Relaxed structures: Ti6SiC2F6

In Ti6SiC2F6, every Ti atom was replaced by Mn, Fe or Ni. Each began in the structure of Ti6SiC2F6, and the atoms and the lattice relaxed within its symmetry.

Ti6SiC2F6 (P-31m), relaxed in r2SCAN+rVV10 (VASP):
{"group": "P-31m", "cell": {"a": 5.512, "c": 6.881}, "sites": [["C", "2c", "1/3", "2/3", 0], ["F", "6k", 0, 0.3335, 0.6481], ["Si", "1a", 0, 0, 0], ["Ti", "6k", 0, 0.37, 0.1765]]}

Mn6SiC2F6 (P-31m), spin-polarized, unstable to distortion according to a learned potential, relaxed in rev-vdW-DF2 (VASP) (doubtful):
{"group": "P-31m", "cell": {"a": 5.346, "c": 6.899}, "sites": [["C", "2c", "1/3", "2/3", 0], ["F", "6k", 0, 0.3181, 0.6641], ["Mn", "6k", 0, 0.3743, 0.1653], ["Si", "1a", 0, 0, 0]]}

Fe6SiC2F6 (P-31m), spin-polarized, unstable to distortion according to a learned potential, relaxed in rev-vdW-DF2 (VASP) (doubtful):
{"group": "P-31m", "cell": {"a": 5.354, "c": 6.634}, "sites": [["C", "2c", "1/3", "2/3", 0], ["F", "6k", 0, 0.3129, 0.6696], ["Fe", "6k", 0, 0.3755, 0.1514], ["Si", "1a", 0, 0, 0]]}

Ni6SiC2F6 (P-31m), unstable to distortion according to a learned potential, relaxed in rev-vdW-DF2 (VASP):
{"group": "P-31m", "cell": {"a": 5.272, "c": 6.628}, "sites": [["C", "2c", "1/3", "2/3", 0], ["F", "6k", 0, 0.2993, 0.6751], ["Ni", "6k", 0, 0.3745, 0.1578], ["Si", "1a", 0, 0, 0]]}

Fe6SiC2F6 (P-31m), held on the lattice of Ti6SiC2F6, spin-polarized, relaxed in r2SCAN+rVV10 (VASP):
{"group": "P-31m", "cell": {"a": 5.513, "c": 6.876}, "sites": [["C", "2c", "1/3", "2/3", 0], ["F", "6k", 0, 0.3136, 0.6663], ["Fe", "6k", 0, 0.3799, 0.1699], ["Si", "1a", 0, 0, 0]]}

Fe6SiC2F6 (P-31m), held on the lattice of Ti6SiC2F6, spin-polarized, relaxed in rev-vdW-DF2 (VASP) (doubtful):
{"group": "P-31m", "cell": {"a": 5.504, "c": 7.057}, "sites": [["C", "2c", "1/3", "2/3", 0], ["F", "6k", 0, 0.315, 0.6962], ["Fe", "6k", 0, 0.3763, 0.1375], ["Si", "1a", 0, 0, 0]]}
